Relaxed structures from a DFT study of these cases:
- W on Ga's site with added H near the interface of amorphous HfO2 on amorphous InGaZnO4
- W on Ga's site near the interface of amorphous HfO2 on amorphous InGaZnO4

They can include metastable forms and reference structures, such as a clean host or a free molecule. Learned potentials proposed many of the starting structures, and made any amorphous part.

A periodic cell (Ga20Hf40In20O160Zn20), relaxed in r2SCAN:
260
Lattice="11 0 0 0 11 0 0 0 26.3517" pbc="T T T"
O 7.859 1.065 0.061
O 6.035 8.396 0.107
In 1.719 9.317 0.237
O 4.378 5.717 0.429
O 5.183 0.082 0.456
Ga 0.839 4.34 0.726
O 3.431 8.271 0.672
In 9.519 2.16 0.92
O 10.343 5.587 0.879
Zn 5.242 2.026 1.003
O 0.209 7.958 1.118
O 7.615 9.785 1.528
Zn 6.973 7.502 1.595
O 7.171 5.426 1.692
In 4.843 9.565 1.823
O 0.742 10.296 1.845
In 1.88 1.04 1.917
In 9.689 9.568 1.862
O 0.737 2.84 1.99
O 1.837 5.37 1.974
Zn 7.265 0.595 2.086
O 3.655 2.148 2.187
In 3.649 6.592 2.224
Ga 8.981 5.507 2.251
O 8.789 7.461 2.279
O 6.625 2.411 2.365
Ga 0.66 6.776 2.474
O 9.256 0.84 2.659
O 9.216 3.656 2.668
O 5.365 7.748 2.793
O 3.207 10.443 2.833
Zn 2.942 3.77 2.882
Zn 6.217 4.199 2.927
O 1.997 7.826 3.128
O 4.513 4.856 3.446
O 5.851 10.85 3.407
O 10.464 5.931 3.63
Ga 1.623 9.609 3.587
Zn 4.246 0.943 3.71
In 0.104 3.846 3.812
Zn 8.151 2.435 3.892
O 10.349 9.283 3.916
O 1.238 0.595 4.103
O 7.695 5.974 4.501
In 9.14 7.599 4.507
In 10.198 0.366 4.603
O 2.003 4.003 4.572
In 5.808 7.199 4.772
O 3.694 6.787 4.927
Ga 6.848 10.38 4.854
O 6.763 3.281 5.03
O 7.321 8.654 4.974
O 10.209 2.601 5.196
O 8.183 0.66 5.268
O 3.758 1.738 5.381
In 3.703 4.766 5.529
O 2.074 9.392 5.452
Ga 7.296 4.814 5.883
In 2.051 0.61 6.091
Zn 5.427 2.148 6.122
Ga 3.033 7.964 6.129
O 5.983 0.069 6.341
O 5.696 5.642 6.323
O 9.965 7.481 6.441
O 10.965 10.717 6.482
O 4.798 8.435 6.697
Zn 0.43 8.763 6.731
Ga 10.657 2.981 6.954
Ga 7.723 0.911 7.15
O 0.126 4.706 7.346
O 8.359 4.906 7.393
O 1.862 7.337 7.383
O 3.368 4.317 7.525
Ga 9.843 6.043 7.532
Ga 4.918 10.091 7.495
O 1.039 1.877 7.63
O 6.485 2.226 7.721
O 3.186 10.719 7.68
O 9.205 2.133 7.784
Zn 5.649 6.968 7.776
Zn 1.825 5.475 8
O 8.434 10.565 8.202
In 10.406 0.324 8.426
O 0.633 9.483 8.769
In 7.794 3.447 8.92
O 7.124 7.347 8.928
O 5.785 10.398 9.049
O 4.498 6.335 9.146
Zn 2.107 2.153 9.194
Ga 4.271 4.449 9.236
Ga 2.404 9.96 9.203
O 10.29 6.606 9.274
Zn 5.485 1.264 9.585
O 4 2.611 9.644
In 7.49 9.239 9.55
O 3.692 8.832 9.836
O 6.155 4.48 9.988
O 2.401 5.263 9.976
Ga 10.963 8.24 9.978
O 2.219 0.39 10.289
O 7.131 1.962 10.336
Ga 3.16 7.049 10.323
O 10.206 0.941 10.373
O 9.027 3.941 10.596
O 9.381 9.001 10.592
Ga 9.661 5.659 10.749
In 6.307 6.549 10.737
O 1.459 2.658 11.003
O 1.464 7.794 10.954
In 8.42 0.717 11.305
Ga 4.576 9.68 11.317
O 4.979 0.487 11.438
Zn 0.713 0.516 11.534
Ga 1.766 4.366 11.544
O 6.263 8.819 11.475
O 8.299 6.51 11.617
In 3.459 1.861 11.704
Zn 6.856 3.439 11.713
O 4.447 6.733 11.723
O 0.074 5.17 11.853
O 3.548 4.038 12.2
In 9.994 3.254 12.459
In 9.181 8.501 12.646
O 3.286 9.354 12.614
O 0.369 9.872 12.578
O 8.095 2.2 12.846
Ga 1.604 8.423 12.849
O 8.334 10.517 12.935
O 6.377 4.66 13.118
Ga 3.929 5.619 13.063
O 10.921 1.541 13.169
O 10.889 7.493 13.361
O 2.87 1.075 13.539
O 2.355 6.655 13.519
O 1.271 3.928 13.581
Zn 7.92 5.884 13.62
Zn 6.313 8.832 13.656
O 9.508 4.64 13.982
O 7.824 7.744 13.97
Zn 10.529 10.742 14.014
Hf 0.441 5.75 14.154
Zn 3.437 10.269 14.325
Hf 7.618 0.942 14.494
Hf 1.488 2.14 14.465
O 5.826 2.142 14.902
O 4.404 5.57 14.851
O 4.791 8.408 14.874
O 1.995 8.874 15.026
Hf 5.86 4.211 15.112
O 6.533 10.37 15.06
O 9.192 10.951 15.375
O 0.828 0.356 15.624
Hf 3.237 7.246 15.636
O 8.504 2.385 15.724
O 7.387 5.283 15.774
O 2.841 2.701 15.889
O 0.109 2.867 15.886
O 1.749 5.72 15.892
O 10.278 6.035 15.854
Hf 9.306 4.26 16.115
O 4.121 10.805 16.111
Hf 4.583 1.69 16.522
Hf 10.093 1.238 16.628
Hf 5.634 9.287 16.602
Hf 1.084 9.653 16.808
O 5.279 3.766 16.978
O 7.281 8.133 17.03
O 10.58 8.243 17.14
O 4.532 7.637 17.291
O 2.109 7.856 17.338
Hf 0.524 6.433 17.443
Hf 1.798 3.451 17.501
O 10.905 4.362 17.649
O 8.439 4.662 17.922
Hf 7.046 6.117 17.857
O 10.438 10.624 17.863
O 5.83 1.376 18.033
Hf 8.903 8.842 18.152
O 2.291 10.336 18.219
O 9.319 2.017 18.332
O 3.451 2.398 18.346
O 1.003 2 18.569
O 2.101 5.223 18.606
O 5.153 9.789 18.639
O 7.912 10.526 18.573
Hf 3.433 8.56 18.981
Hf 5.284 3.292 19.082
O 5.84 5.289 19.124
O 8.173 7.179 19.146
Hf 9.855 3.792 19.32
O 10.573 6.146 19.344
Hf 2.539 0.894 19.641
Hf 9.589 0.455 19.683
Hf 6.23 0.202 19.762
O 1.57 7.877 19.805
O 9.88 9.053 19.984
O 6.856 2.596 20.15
O 4.551 1.298 20.382
Hf 1.349 5.846 20.39
O 8.611 4.791 20.501
O 0.489 0.235 20.601
O 4.19 7.537 20.556
O 2.965 9.993 20.588
O 0.426 4.064 20.729
O 9.674 2.236 20.799
O 4.283 3.932 20.76
Hf 9.223 6.682 20.914
O 8.031 0.204 20.968
Hf 0.686 9.198 21.099
O 2.269 2.071 21.335
O 5.938 9.893 21.485
Hf 7.518 3.591 21.747
Hf 4.544 5.79 21.67
O 0.072 7.052 21.801
Hf 0.378 2.26 21.877
O 7.892 7.839 21.859
O 2.465 5.963 22.046
O 6.452 5.294 22.135
Hf 4.107 9.283 22.248
Hf 4.117 2.376 22.283
Hf 7.856 9.79 22.412
O 2.026 8.735 22.612
O 10.044 9.581 22.581
O 3.992 0.259 22.832
O 6.128 2.485 22.885
O 8.863 5.579 22.854
O 5.001 7.415 23.079
O 4.085 4.323 23.21
O 8.68 2.887 23.279
O 0.593 0.82 23.451
O 0.375 3.405 23.532
Hf 7.202 6.73 23.539
Hf 1.459 7.016 23.493
O 8.482 0.107 24.033
O 7.201 8.757 24.117
O 3.235 2.147 24.278
Hf 9.647 4.412 24.365
Hf 10.367 10.433 24.398
O 3.923 9.299 24.512
O 6.094 0.324 24.55
Hf 7.277 2.015 24.588
O 0.028 6.034 24.602
O 2.895 6.376 24.729
O 5.84 5.833 24.836
Hf 4.099 0.276 24.867
O 0.573 8.634 24.898
Hf 1.177 2.069 25.005
Hf 3.964 4.354 25.185
O 8.432 6.367 25.249
Hf 4.543 7.439 25.313
O 8.188 3.629 25.623
O 5.527 3.066 25.726
Hf 7.234 10.035 25.791
O 10.773 0.805 25.927
O 10.706 3.333 25.933
Hf 10.1 7.272 25.892
O 9.268 9.254 25.911
O 2.225 3.697 26.012
O 2.363 0.402 26.112
Zn 6.806 4.87 26.239

A periodic cell (Ga19HHf40In20O160WZn20, charge +4), relaxed in r2SCAN:
261
Lattice="11 0 0 0 11 0 0 0 26.3517" pbc="T T T"
O 7.837 1.068 0.092
O 5.994 8.442 0.14
In 1.678 9.365 0.225
O 4.342 5.718 0.435
O 5.151 0.12 0.488
Ga 0.842 4.352 0.72
O 3.386 8.311 0.662
In 9.519 2.167 0.873
O 10.365 5.625 0.861
Zn 5.181 2.046 0.987
O 0.182 7.976 1.147
O 7.148 5.473 1.635
Zn 6.915 7.524 1.603
O 7.61 9.79 1.567
In 4.814 9.587 1.831
In 1.871 1.071 1.894
In 9.666 9.517 1.877
O 0.713 10.312 1.886
O 0.703 2.839 1.971
O 1.795 5.357 2.044
Zn 7.22 0.609 2.094
In 3.568 6.641 2.125
O 3.623 2.214 2.234
Ga 8.969 5.533 2.174
O 8.717 7.448 2.341
O 6.515 2.437 2.408
Ga 0.62 6.799 2.518
O 9.203 3.71 2.578
O 9.176 0.96 2.707
Zn 6.103 4.26 2.722
O 5.267 7.741 2.81
Zn 2.944 3.849 2.934
O 3.196 10.495 2.854
O 1.991 7.821 3.178
O 4.539 4.938 3.543
O 5.83 10.857 3.453
Ga 1.64 9.629 3.558
Zn 4.251 1.009 3.706
Zn 8.124 2.519 3.736
In 0.07 3.861 3.749
O 10.419 5.943 3.658
O 10.237 9.262 3.963
O 1.201 0.595 4.112
In 8.997 7.561 4.528
In 10.158 0.365 4.56
O 1.951 3.924 4.639
O 7.577 5.878 4.578
In 5.661 6.929 4.693
Ga 6.769 10.237 4.88
O 7.113 8.485 5.062
O 10.177 2.635 5.159
O 6.95 3.083 5.172
O 3.582 6.632 5.189
O 8.184 0.416 5.308
O 3.759 1.794 5.452
O 2.026 9.391 5.451
In 3.612 4.576 5.668
Ga 7.258 4.7 5.949
In 2.008 0.6 6.049
Zn 5.53 2.049 6.017
Ga 2.916 7.957 6.187
O 5.934 0.001 6.392
O 5.57 5.349 6.446
O 9.848 7.515 6.494
O 10.93 10.732 6.521
Zn 0.299 8.807 6.621
Ga 10.68 3.077 6.856
O 4.635 8.389 6.869
Ga 7.84 0.935 7.039
O 1.03 1.923 7.537
O 0.089 4.768 7.463
O 8.341 4.898 7.456
Ga 4.777 10.095 7.463
Ga 9.774 6.09 7.596
O 1.748 7.524 7.551
O 6.585 2.18 7.699
O 9.276 2.15 7.733
Zn 5.412 6.822 7.733
O 3.054 10.711 7.745
O 3.176 4.257 7.805
Zn 1.738 5.656 8.122
O 8.43 10.692 8.302
In 10.464 0.461 8.437
Zn 2.321 2.625 8.711
O 7.02 7.263 8.756
In 7.926 3.364 8.915
O 0.523 9.642 8.998
O 5.583 10.34 9.129
Zn 5.746 1.29 9.243
In 7.517 9.14 9.201
Ga 2.331 9.804 9.188
O 4.167 2.39 9.442
Ga 4.417 4.292 9.366
O 4.47 6.182 9.351
O 10.164 6.723 9.391
O 6.249 4.326 9.949
O 3.671 8.654 9.871
O 2.049 5.486 10.093
Ga 10.827 8.361 10.137
O 7.272 1.763 10.341
O 10.28 0.987 10.45
Ga 3.063 6.966 10.541
O 8.993 3.883 10.648
In 6.338 6.4 10.553
O 2.876 10.877 10.639
O 1.645 2.526 10.656
O 9.15 9.125 10.709
Ga 9.667 5.593 10.789
O 1.406 7.994 11.069
O 6.242 8.849 11.1
W 4.68 9.835 11.085
In 8.534 0.436 11.322
In 3.551 1.827 11.436
Ga 1.717 4.24 11.439
O 5.254 0.484 11.532
Zn 0.876 0.641 11.501
O 3.736 3.992 11.511
O 8.199 6.397 11.57
Zn 6.901 3.151 11.698
O 0.018 4.987 11.898
O 4.559 6.72 11.893
In 9.88 3.123 12.487
O 0.309 10.017 12.522
In 8.705 8.278 12.665
O 4.098 9.319 12.702
Ga 4.455 5.081 12.776
O 8.157 1.939 12.902
H 6.947 10.083 12.94
O 6.173 4.378 12.982
Ga 1.091 8.382 12.958
O 0.233 1.714 13.123
O 7.878 10.325 13.054
O 3.044 1.039 13.315
O 10.486 7.403 13.252
O 1.735 4.021 13.369
O 2.009 6.781 13.48
Zn 5.343 7.812 13.491
Zn 7.695 5.636 13.579
O 7.157 7.513 13.714
O 9.445 4.595 13.921
Hf 0.343 5.622 14.069
Zn 10.829 10.944 14.087
Zn 3.251 10.344 14.34
Hf 1.865 2.29 14.391
O 4.251 5.57 14.538
O 1.847 8.949 14.734
Hf 7.729 1.105 14.835
O 5.97 2.333 15.172
O 4.644 8.238 15.206
O 9.419 0.163 15.319
Hf 2.934 7.153 15.303
Hf 5.501 4.25 15.465
O 7.216 5.191 15.479
O 1.096 0.421 15.58
O 3.355 2.877 15.731
O 8.785 2.535 15.811
O 0.585 2.951 15.755
O 1.699 5.554 15.829
O 10.264 6.098 15.765
O 6.484 10.878 15.812
O 3.914 10.661 16.1
Hf 9.041 4.518 16.163
Hf 4.761 1.364 16.58
Hf 10.429 1.475 16.734
Hf 5.678 9.197 16.742
Hf 1.113 9.708 16.809
O 7.342 8.12 16.977
O 2.205 7.853 17.092
O 10.633 8.257 17.167
Hf 1.916 3.521 17.352
O 5.353 4.427 17.38
Hf 0.508 6.42 17.426
O 10.771 4.31 17.538
O 4.888 7.499 17.828
O 10.506 10.695 17.775
O 8.179 4.847 17.9
O 5.955 1.58 18.103
O 1.046 1.967 18.241
O 3.503 2.366 18.213
Hf 6.603 6.272 18.21
Hf 8.9 8.806 18.177
O 9.339 2.023 18.341
O 2.27 10.291 18.252
O 2.031 5.232 18.516
O 5.107 9.986 18.569
O 7.929 10.492 18.615
Hf 3.477 8.564 19.039
Hf 5.212 3.312 19.221
Hf 9.776 3.852 19.295
O 10.512 6.15 19.268
O 8.011 7.295 19.267
Hf 2.545 0.888 19.627
Hf 9.586 0.457 19.666
O 5.721 5.429 19.74
O 1.597 7.849 19.686
Hf 6.284 0.295 19.821
O 9.931 9.062 19.949
O 6.811 2.616 20.235
O 4.526 1.339 20.347
Hf 1.321 5.841 20.372
O 0.497 0.264 20.521
O 8.541 4.834 20.477
O 0.401 4.057 20.622
O 2.952 10.027 20.582
O 4.203 7.685 20.671
O 9.654 2.271 20.776
O 4.105 3.887 20.797
Hf 9.194 6.706 20.923
O 8.061 0.243 20.99
Hf 0.715 9.214 21.05
O 2.233 2.052 21.299
O 5.952 9.96 21.475
Hf 4.613 5.786 21.618
O 0.095 7.05 21.723
Hf 7.541 3.62 21.811
Hf 0.353 2.276 21.864
O 7.909 7.863 21.909
O 2.488 5.98 21.973
Hf 4.087 2.386 22.32
O 6.452 5.259 22.292
Hf 4.123 9.28 22.261
Hf 7.85 9.818 22.436
O 10.063 9.614 22.547
O 2.027 8.738 22.574
O 3.989 0.281 22.833
O 8.884 5.574 22.823
O 6.122 2.483 22.904
O 5.033 7.436 23.093
O 4.093 4.337 23.208
O 8.695 2.884 23.307
O 0.579 0.848 23.431
Hf 1.491 7.009 23.45
O 0.391 3.441 23.497
Hf 7.211 6.747 23.57
O 8.482 0.118 24.048
O 7.197 8.78 24.145
O 3.224 2.164 24.29
Hf 9.663 4.433 24.363
Hf 10.373 10.45 24.377
O 3.91 9.314 24.499
O 6.088 0.322 24.576
Hf 7.268 2.015 24.6
O 0.051 6.055 24.563
O 2.906 6.39 24.707
Hf 4.094 0.284 24.866
O 5.844 5.883 24.883
O 0.579 8.655 24.884
Hf 1.174 2.098 24.984
Hf 3.958 4.374 25.174
O 8.473 6.361 25.234
Hf 4.539 7.469 25.294
O 8.213 3.617 25.644
O 5.528 3.092 25.733
Hf 7.242 10.044 25.812
O 10.776 0.82 25.916
O 10.722 3.359 25.909
Hf 10.134 7.294 25.858
O 9.273 9.261 25.923
O 2.229 3.716 26.02
O 2.355 0.424 26.126
Zn 6.823 4.853 26.193

A periodic cell (Ga19HHf40In20O160WZn20, charge +4), relaxed in r2SCAN:
261
Lattice="11 0 0 0 11 0 0 0 26.3517" pbc="T T T"
O 7.838 1.063 0.083
O 5.982 8.425 0.151
In 1.679 9.335 0.217
O 4.351 5.686 0.438
O 5.155 0.12 0.479
Ga 0.805 4.351 0.699
O 3.371 8.269 0.678
O 10.305 5.595 0.836
In 9.514 2.147 0.875
Zn 5.171 2.054 1.001
O 0.166 7.944 1.18
Zn 6.899 7.511 1.612
O 7.595 9.782 1.567
O 7.097 5.444 1.733
In 4.791 9.585 1.802
In 1.849 1.042 1.869
In 9.655 9.529 1.882
O 0.727 10.272 1.888
Zn 7.21 0.617 2.044
O 0.693 2.83 1.959
O 1.757 5.364 2.005
In 3.584 6.582 2.138
O 3.593 2.183 2.206
Ga 8.944 5.518 2.15
O 6.532 2.432 2.396
O 8.677 7.43 2.394
O 9.171 3.691 2.601
Ga 0.623 6.792 2.557
O 9.208 0.902 2.672
O 5.244 7.763 2.818
Zn 2.849 3.804 2.871
Zn 6.098 4.222 2.922
O 3.193 10.466 2.861
O 2.017 7.76 3.257
O 5.798 10.9 3.416
O 4.416 4.866 3.527
Ga 1.641 9.598 3.564
Zn 4.209 1.018 3.698
In 0.017 3.848 3.734
O 10.379 5.938 3.663
Zn 8.112 2.474 3.778
O 10.282 9.267 3.96
O 1.236 0.598 4.109
In 10.192 0.375 4.548
O 1.877 3.942 4.593
In 9.028 7.579 4.55
In 5.699 7.286 4.76
Ga 6.819 10.412 4.817
O 7.392 6.062 4.893
O 6.811 3.275 5.036
O 7.245 8.694 5.013
O 8.184 0.644 5.238
O 10.18 2.624 5.172
O 3.764 1.881 5.434
O 3.805 6.57 5.375
O 2.048 9.369 5.45
In 3.587 4.472 5.594
Zn 5.558 2.103 5.994
In 2.025 0.627 6.054
Ga 7.145 4.723 6.112
Ga 2.952 7.947 6.175
O 5.965 0.088 6.352
O 9.904 7.522 6.489
O 10.952 10.748 6.494
Zn 0.342 8.823 6.649
O 4.74 8.463 6.741
Ga 10.734 3.082 6.854
Ga 7.887 0.967 7.043
O 5.49 4.952 6.988
Ga 4.831 10.156 7.427
O 0.11 4.774 7.465
O 8.389 4.89 7.477
O 1.071 1.926 7.557
Ga 9.801 6.096 7.59
O 1.825 7.532 7.563
O 6.645 2.234 7.658
O 9.33 2.153 7.74
O 3.057 4.241 7.678
Zn 5.374 6.896 7.706
O 3.086 10.679 7.693
Zn 1.748 5.664 8.156
O 8.482 10.658 8.205
In 10.508 0.455 8.429
Ga 4.709 4.324 8.737
O 6.996 7.312 8.71
Zn 2.315 2.719 8.774
In 8.022 3.359 8.937
O 0.561 9.621 8.937
O 5.622 10.393 9.089
Zn 5.761 1.354 9.23
In 7.543 9.172 9.207
Ga 2.373 9.775 9.157
O 4.465 6.154 9.273
O 4.23 2.535 9.379
O 10.178 6.738 9.376
O 3.725 8.644 9.847
O 6.317 4.333 9.853
O 2.051 5.475 10.124
Ga 10.856 8.374 10.121
O 7.318 1.761 10.312
O 10.326 0.974 10.428
In 6.339 6.367 10.489
Ga 3.112 6.929 10.499
O 2.97 10.907 10.545
O 1.657 2.541 10.684
O 9 3.896 10.708
O 9.187 9.153 10.684
Ga 9.665 5.624 10.788
O 1.444 8.023 11.034
O 6.28 8.919 11.076
W 4.698 9.876 11.06
In 8.592 0.485 11.346
In 3.601 1.882 11.399
O 5.271 0.53 11.52
Zn 0.907 0.706 11.539
Ga 1.722 4.266 11.51
O 8.188 6.446 11.523
Zn 6.953 3.189 11.658
O 4.601 6.721 11.845
O 3.593 3.912 11.878
O 0.01 5.056 11.9
O 0.365 10.044 12.509
In 9.904 3.183 12.559
In 8.696 8.299 12.627
O 4.114 9.34 12.668
Ga 4.518 5.12 12.791
O 8.162 1.973 12.903
O 6.233 4.427 12.931
Ga 1.118 8.393 12.924
H 6.959 10.129 12.869
O 7.887 10.353 13.038
O 2.951 1.018 13.247
O 0.17 1.695 13.159
O 10.486 7.463 13.243
O 1.494 4.015 13.464
O 2.021 6.788 13.462
Zn 5.355 7.857 13.465
Zn 7.68 5.677 13.604
O 7.165 7.548 13.712
O 9.412 4.655 13.946
Hf 0.314 5.684 14.084
Zn 10.81 10.911 14.087
Zn 3.223 10.37 14.317
Hf 1.843 2.281 14.397
O 4.277 5.606 14.553
O 1.852 8.947 14.732
Hf 7.721 1.12 14.825
O 5.969 2.348 15.166
O 4.651 8.264 15.187
O 9.397 0.155 15.322
Hf 2.942 7.169 15.295
Hf 5.479 4.257 15.488
O 7.189 5.207 15.51
O 1.074 0.402 15.581
O 3.351 2.873 15.722
O 8.789 2.542 15.801
O 0.6 2.899 15.819
O 1.679 5.597 15.822
O 10.234 6.12 15.798
O 6.469 10.898 15.814
O 3.892 10.675 16.083
Hf 9.025 4.529 16.178
Hf 4.764 1.359 16.573
Hf 10.408 1.454 16.735
Hf 5.681 9.197 16.731
Hf 1.121 9.703 16.81
O 7.347 8.131 16.974
O 2.226 7.864 17.1
O 10.646 8.261 17.177
Hf 1.905 3.49 17.378
O 5.327 4.417 17.397
Hf 0.513 6.421 17.431
O 10.759 4.314 17.54
O 4.892 7.496 17.82
O 10.498 10.685 17.791
O 8.162 4.832 17.919
O 5.951 1.573 18.109
O 3.499 2.343 18.213
Hf 6.597 6.27 18.213
Hf 8.905 8.807 18.177
O 1.036 1.961 18.302
O 9.329 2.021 18.345
O 2.27 10.292 18.26
O 2.025 5.22 18.519
O 5.102 9.982 18.563
O 7.928 10.489 18.624
Hf 3.472 8.559 19.032
Hf 5.208 3.3 19.226
Hf 9.768 3.853 19.297
O 10.508 6.141 19.275
O 8.005 7.292 19.262
Hf 2.535 0.881 19.634
Hf 9.579 0.46 19.673
O 5.716 5.424 19.743
O 1.593 7.838 19.686
Hf 6.278 0.285 19.822
O 9.923 9.028 19.963
O 6.808 2.611 20.242
O 4.521 1.332 20.354
Hf 1.316 5.831 20.373
O 0.481 0.249 20.536
O 8.539 4.835 20.487
O 0.395 4.049 20.627
O 2.94 10.013 20.589
O 4.199 7.677 20.669
O 9.636 2.274 20.787
O 4.094 3.879 20.795
Hf 9.189 6.712 20.92
O 8.055 0.232 20.997
Hf 0.709 9.201 21.055
O 2.224 2.041 21.312
O 5.942 9.95 21.478
Hf 4.61 5.777 21.613
O 0.091 7.035 21.733
Hf 7.543 3.613 21.816
Hf 0.342 2.277 21.867
O 7.897 7.854 21.915
O 2.485 5.969 21.975
Hf 4.079 2.377 22.317
O 6.444 5.246 22.296
Hf 4.114 9.266 22.26
Hf 7.841 9.808 22.44
O 2.021 8.722 22.585
O 10.057 9.594 22.557
O 3.977 0.269 22.835
O 8.874 5.565 22.833
O 6.113 2.479 22.906
O 5.019 7.42 23.099
O 4.084 4.326 23.205
O 8.681 2.88 23.331
O 0.563 0.839 23.433
Hf 1.483 6.989 23.449
O 0.376 3.433 23.504
Hf 7.204 6.732 23.577
O 8.476 0.097 24.056
O 7.18 8.769 24.152
O 3.214 2.159 24.296
Hf 9.63 4.441 24.386
Hf 10.365 10.438 24.379
O 3.908 9.3 24.512
O 6.085 0.317 24.57
Hf 7.244 2.027 24.609
O 0.049 6.04 24.579
O 2.9 6.368 24.715
Hf 4.089 0.275 24.863
O 5.848 5.871 24.898
O 0.572 8.638 24.892
Hf 1.158 2.088 24.977
Hf 3.931 4.356 25.165
O 8.47 6.375 25.235
Hf 4.535 7.448 25.292
O 5.506 3.079 25.735
O 8.165 3.644 25.659
Hf 7.234 10.034 25.805
O 10.782 0.802 25.929
O 10.691 3.335 25.905
Hf 10.13 7.288 25.864
O 9.27 9.254 25.939
O 2.2 3.71 26.013
O 2.353 0.394 26.122
Zn 6.734 4.821 26.28
